Relaxed point defects in Ga4SnSe7 (Pc)

Each is one defect in a periodic cell, named by the atoms that it adds and removes. Nearby atoms may have rearranged, and its site needn't be the most stable one. Unless it was free, the lattice is the bulk crystal's, which may come from another functional.

Sn in place of one Se atom (Ga16Se27Sn5, charge -2), loosely relaxed in r2SCAN+rVV10:
48
Lattice="7.5894 -6.6773 -0.0076 7.5894 6.6773 -0.0076 -3.7566 0 12.4916" pbc="T T T"
Ga 9.494 -2.817 0.032
Ga 3.826 0.456 0.025
Ga 7.641 0.452 0.02
Ga 11.451 0.509 -0.011
Ga 7.606 -6.304 0.114
Ga 9.466 3.91 0.214
Sn 5.644 2.627 2.141
Se 9.896 -2.678 2.324
Se 3.994 0.42 2.425
Se 11.564 0.372 2.407
Se 7.575 0.56 2.434
Sn 5.763 -4.207 2.502
Se 2.363 -2.735 2.539
Se 0.079 0.482 2.524
Ga 9.607 1.678 3.071
Ga 2.065 1.786 3.181
Se 7.438 -1.54 5.245
Se 5.484 -4.879 5.325
Se 11.472 -1.684 5.328
Se 7.641 5.005 5.318
Se 5.588 1.893 5.416
Se 9.655 1.716 5.532
Sn 2.091 1.979 5.749
Se 3.821 -1.849 5.791
Ga 9.473 -0.61 6.22
Ga 5.757 6.277 6.243
Ga 7.381 -3.787 6.348
Ga 5.61 -0.355 6.302
Ga 1.927 -0.452 6.419
Ga 7.615 2.809 6.36
Sn 3.991 3.285 7.503
Se 9.696 -0.902 8.558
Se -2.018 -0.506 8.618
Se 6.787 -3.778 8.66
Sn 3.87 -2.456 8.73
Se 5.559 -0.19 8.711
Se 7.888 2.724 8.692
Se 1.928 -0.359 8.861
Ga 7.506 -1.593 9.175
Ga -0.047 -1.663 9.258
Se 5.725 -5.093 11.562
Se 7.762 -1.749 11.621
Se 5.762 1.707 11.584
Se 0.158 -1.811 11.737
Se 3.731 -1.797 11.731
Se 3.716 4.824 11.842
Se 2.03 -4.921 11.858
Se 1.963 1.794 11.851

Sn in place of one Se atom (Ga16Se27Sn5, charge -1, atomic moments summing to 0.6 μB), relaxed in r2SCAN+rVV10:
48
Lattice="7.5894 -6.6773 -0.0076 7.5894 6.6773 -0.0076 -3.7566 0 12.4916" pbc="T T T"
Ga 3.821 0.454 0.03
Ga 7.639 0.454 0.012
Ga 11.438 0.495 0.011
Ga 7.597 -6.318 0.108
Ga 9.483 -2.831 0.07
Ga 9.479 3.904 0.194
Sn 5.646 2.625 2.122
Se 9.852 -2.724 2.377
Se 11.543 0.346 2.427
Se 3.994 0.409 2.436
Se 7.56 0.553 2.427
Sn 5.733 -4.213 2.457
Se 2.387 -2.745 2.52
Se 0.036 0.448 2.524
Ga 9.594 1.671 3.059
Ga 2.024 1.702 3.175
Se 7.452 -1.523 5.231
Se 5.471 -4.887 5.332
Se 11.429 -1.739 5.349
Se 7.644 5.037 5.277
Se 5.606 1.942 5.444
Se 9.675 1.715 5.528
Se 3.875 -1.817 5.72
Sn 2.122 2.024 5.794
Ga 9.463 -0.6 6.249
Ga 5.735 6.264 6.236
Ga 7.359 -3.758 6.344
Ga 5.658 -0.311 6.299
Ga 1.968 -0.543 6.366
Ga 7.664 2.832 6.355
Sn 4.045 3.331 7.635
Se 9.688 -0.924 8.585
Se 5.534 6.12 8.604
Se 6.709 -3.764 8.652
Sn 3.919 -2.383 8.733
Se 5.597 -0.147 8.704
Se 7.922 2.754 8.686
Se 1.901 -0.279 8.758
Ga 7.5 -1.606 9.217
Ga -0.042 -1.643 9.25
Se 5.717 -5.095 11.581
Se 5.767 1.696 11.577
Se 0.18 -1.802 11.713
Se 3.742 -1.802 11.713
Se 7.759 -1.769 11.658
Se 1.956 1.783 11.835
Se 3.725 4.813 11.823
Se 9.604 1.751 11.872

Sn in place of one Ga atom (Ga15Se28Sn5, charge -1), loosely relaxed in r2SCAN+rVV10:
48
Lattice="7.5894 -6.6773 -0.0076 7.5894 6.6773 -0.0076 -3.7566 0 12.4916" pbc="T T T"
Ga 9.4 3.789 0.042
Ga 7.542 0.384 0.07
Ga 9.546 -2.815 0.164
Ga 3.751 0.413 0.187
Se 6.991 6.348 2.077
Sn 5.99 -4.517 2.323
Se 10.261 -2.588 2.396
Se 11.394 0.481 2.4
Sn 5.607 2.5 2.386
Se 9.399 3.967 2.382
Se 7.492 0.359 2.471
Se 3.875 0.331 2.58
Ga 9.431 1.707 2.97
Sn 1.572 1.764 3.125
Se 5.745 -4.828 5.252
Se 7.65 -1.627 5.259
Se 0.159 -1.505 5.327
Se 5.656 1.887 5.383
Se 11.539 -1.678 5.473
Se 9.65 1.844 5.458
Se 3.863 -1.715 5.707
Se 2.196 1.969 5.86
Ga 9.594 -0.471 6.18
Ga 5.773 -0.354 6.213
Ga 5.793 6.34 6.194
Ga 7.604 2.918 6.312
Ga 7.586 -3.805 6.403
Ga 2.025 -0.368 6.445
Sn 4.084 4.12 8.479
Se 9.687 -0.501 8.584
Se -1.906 -0.3 8.629
Se 5.718 -0.24 8.644
Se 7.179 -3.843 8.724
Sn 4.012 -2.411 8.74
Se 7.514 2.844 8.672
Se 2.062 -0.327 8.849
Ga 0.057 -1.564 9.336
Ga 7.644 -1.585 9.258
Se 3.79 4.684 11.324
Se 5.673 1.565 11.537
Se 9.51 1.715 11.628
Se 5.653 -5.123 11.734
Se 3.791 -1.871 11.738
Se 7.815 -1.787 11.678
Se 0.151 -1.838 11.785
Se 1.87 1.717 11.938
Ga 11.212 0.187 12.32
Ga 7.651 0.496 12.477

Sn in place of one Ga atom (Ga31Se56Sn9, charge +1), relaxed in r2SCAN+rVV10:
96
Lattice="0 13.3545 0 3.7566 6.6773 -12.4916 -15.1787 0 0.0153" pbc="T T T"
Ga -0.083 7.172 -12.454
Ga -0.019 13.851 -12.458
Ga -7.557 7.144 -12.434
Ga -1.961 10.537 -12.391
Ga -9.538 10.58 -12.386
Ga -7.587 13.852 -12.447
Ga -9.521 17.149 -12.371
Ga -1.968 17.197 -12.389
Se -3.891 7.052 -10.069
Se -11.466 13.738 -10.055
Se -3.873 13.737 -10.066
Sn 1.873 15.815 -10.056
Se -7.546 7.029 -10.015
Se 0.036 7.017 -10.032
Sn -5.717 9.137 -10.028
Se -9.348 10.629 -10.04
Se -1.698 10.582 -10.047
Se -7.527 13.721 -10.026
Se 0.056 13.708 -10.037
Sn -5.7 15.82 -10.043
Se -9.384 17.28 -10.034
Se -1.769 17.28 -10.049
Se -11.499 7.113 -9.939
Sn 1.747 9.19 -9.874
Ga -1.917 15.005 -9.462
Ga -1.945 8.316 -9.444
Ga -9.474 8.372 -9.415
Ga -9.505 15 -9.44
Se -11.402 5.037 -7.18
Se -3.819 5.042 -7.206
Se -11.399 11.722 -7.197
Se -3.824 11.713 -7.216
Se -5.824 8.513 -7.053
Se -5.822 15.191 -7.06
Se 1.767 15.198 -7.051
Se -9.361 8.47 -6.972
Se -1.792 8.459 -6.999
Se 1.758 8.526 -7.012
Se -9.365 15.145 -6.99
Se -1.782 15.151 -7.01
Se 0.004 11.581 -6.863
Se -7.586 4.882 -6.828
Se 0.001 4.885 -6.841
Se -7.585 11.562 -6.824
Ga -13.3 6.246 -6.221
Ga -9.482 6.176 -6.188
Ga -1.905 6.177 -6.204
Ga -5.712 6.261 -6.238
Ga -9.479 12.864 -6.198
Ga -5.711 12.944 -6.244
Ga -1.92 12.874 -6.237
Ga -13.284 12.953 -6.235
Ga -3.854 16.182 -6.152
Ga -11.415 9.523 -6.124
Ga -3.855 9.507 -6.142
Ga -11.429 16.168 -6.127
Sn -0.031 10.816 -4.01
Se -11.144 2.762 -3.79
Se -3.571 2.765 -3.815
Sn -7.59 4.214 -3.808
Sn -0.017 4.205 -3.847
Se -13.335 6.286 -3.805
Se -9.39 6.326 -3.775
Se -5.742 6.299 -3.816
Se -1.801 6.322 -3.79
Se -11.163 9.424 -3.792
Se -3.559 9.441 -3.807
Sn -7.591 10.888 -3.811
Se -13.357 12.915 -3.814
Se -9.4 12.995 -3.78
Se -5.74 12.971 -3.82
Se -1.784 12.965 -3.822
Ga -11.369 5.032 -3.202
Ga -3.786 5.032 -3.216
Ga -11.373 11.693 -3.21
Ga -3.782 11.709 -3.216
Se -5.722 1.648 -0.971
Se -13.191 1.68 -1.007
Se -13.275 8.286 -0.96
Se -5.691 8.313 -0.963
Se -0.118 11.391 -0.853
Se -7.687 4.85 -0.805
Se -0.095 4.846 -0.832
Se -3.656 4.893 -0.761
Se -7.685 11.523 -0.824
Se -3.658 11.578 -0.755
Se -11.219 4.891 -0.745
Se -11.245 11.548 -0.747
Se -9.461 1.796 -0.586
Se -1.985 1.869 -0.643
Se -9.457 8.478 -0.588
Se -1.874 8.464 -0.593
Ga -7.596 0.408 -0.003
Sn -0.027 0.409 -0.023
Ga -7.587 7.097 0.004
Ga -0.003 7.087 0
